Relaxed crystal structures

LuGaO3 (P63cm), relaxed in HSE06:
{"group": "P6_3cm", "cell": {"a": 5.954, "c": 11.596}, "sites": [["Lu", "2a", 0, 0, 0], ["Lu", "4b", "1/3", "2/3", 0.0413], ["Ga", "6c", 0.3342, 0, 0.2744], ["O", "2a", 0, 0, 0.2976], ["O", "4b", "1/3", "2/3", 0.2554], ["O", "6c", 0.3062, 0, 0.1113], ["O", "6c", 0.3601, 0, 0.4364]]}

InGaO3 (P63/mmc), relaxed in HSE06:
{"group": "P6_3/mmc", "cell": {"a": 3.317, "c": 12.046}, "sites": [["In", "2a", 0, 0, 0], ["Ga", "2c", "1/3", "2/3", 0.25], ["O", "2b", 0, 0, 0.25], ["O", "4f", "1/3", "2/3", 0.0871]]}

GaPON2 (Cc), relaxed in HSE06:
{"group": "Cc", "cell": {"a": 9.127, "b": 5.673, "c": 4.886, "beta": 87.74}, "sites": [["Ga", "4a", 0.176, 0.1555, 0.28], ["P", "4a", 0.8212, 0.1467, 0.256], ["N", "4a", 0.2136, 0.1533, 0.6527], ["N", "4a", 0.7848, 0.0997, 0.5867], ["O", "4a", 0.9817, 0.213, 0.2016]]}

PON (I212121), relaxed in HSE06:
{"group": "I2_12_12_1", "cell": {"a": 4.818, "b": 4.49, "c": 7.023}, "sites": [["P", "4c", 0, 0.25, 0.1111], ["O", "4a", 0.8821, 0, 0.25], ["N", "4b", 0.25, 0.114, 0]]}

GaPON2 (C2/m), relaxed in HSE06:
{"group": "C2/m", "cell": {"a": 12.262, "b": 2.832, "c": 5.497, "beta": 101.53}, "sites": [["P", "4i", 0.0897, 0, 0.788], ["Ga", "4i", 0.3447, 0, 0.6662], ["O", "4i", 0.1542, 0, 0.0647], ["N", "4i", 0.1723, 0, 0.5921], ["N", "4i", 0.484, 0, 0.2444]]}

GaAl2GeO5N (Cm), relaxed in HSE06:
{"group": "Cm", "cell": {"a": 12.08, "b": 2.965, "c": 5.645, "beta": 103.78}, "sites": [["Ga", "2a", 0.0913, 0, 0.7969], ["Ge", "2a", 0.9175, 0, 0.2098], ["Al", "2a", 0.3421, 0, 0.686], ["Al", "2a", 0.6609, 0, 0.316], ["O", "2a", 0.1693, 0, 0.1167], ["O", "2a", 0.8377, 0, 0.8942], ["O", "2a", 0.1811, 0, 0.569], ["O", "2a", 0.8275, 0, 0.4353], ["N", "2a", 0.4994, 0, 0.2605], ["O", "2a", 0.4992, 0, 0.7466]]}
